Relaxed surfaces of ScS (Fm-3m)

Miller indices refer to the conventional cell with roughly a = 5.2 Å. A slab's termination, or an adsorbate's site, needn't be the most stable one. Unless it was free, the lattice is the bulk crystal's, which may come from another functional.

A (100) slab (3 S and 3 Sc atoms), relaxed in RPBE:
6
Lattice="3.7248 0 0 0 3.7248 0 0 0 20.1677" pbc="T T F"
S 0 0 7.271
Sc 1.862 1.862 7.647
Sc 0 0 10.084
S 1.862 1.862 10.084
Sc 1.862 1.862 12.521
S 0 0 12.897

A (100) slab with N added as an adsorbate (1 N, 6 S and 6 Sc atoms), relaxed in RPBE with the first 8 atoms held:
13
Lattice="3.7248 3.7248 0 -3.7248 3.7248 0 0 0 20.1677" pbc="T T F"
S 0 0 6.021
S 0 3.725 6.021
Sc -1.862 1.862 6.397
Sc 1.862 1.862 6.397
Sc 0 0 8.834
S -1.862 1.862 8.834
S 1.862 1.862 8.834
Sc 0 3.725 8.834
S 0.139 3.725 11.423
S 3.586 3.725 11.423
Sc -1.862 2.261 12.356
Sc -1.862 5.189 12.356
N -1.862 3.725 13.549

A (100) slab with N added as an adsorbate (1 N, 6 S and 6 Sc atoms), relaxed in RPBE with the first 8 atoms held:
13
Lattice="3.7248 3.7248 0 -3.7248 3.7248 0 0 0 20.1677" pbc="T T F"
S 0 0 6.021
S 0 3.725 6.021
Sc -1.862 1.862 6.397
Sc 1.862 1.862 6.397
Sc 0 0 8.834
S -1.862 1.862 8.834
S 1.862 1.862 8.834
Sc 0 3.725 8.834
Sc 1.942 2.116 11.386
Sc 1.942 5.334 11.386
S -0.165 3.725 11.502
S -3.371 3.725 11.573
N 2.596 3.725 12.489

A (100) slab (6 S and 6 Sc atoms), relaxed in RPBE with the first 8 atoms held:
12
Lattice="3.7248 3.7248 0 -3.7248 3.7248 0 0 0 20.1677" pbc="T T F"
S 0 0 6.021
S 0 3.725 6.021
Sc -1.862 1.862 6.397
Sc 1.862 1.862 6.397
Sc 0 0 8.834
S -1.862 1.862 8.834
S 1.862 1.862 8.834
Sc 0 3.725 8.834
Sc 1.862 1.866 11.273
Sc 1.862 5.584 11.273
S -3.724 3.725 11.627
S -0.001 3.725 11.627
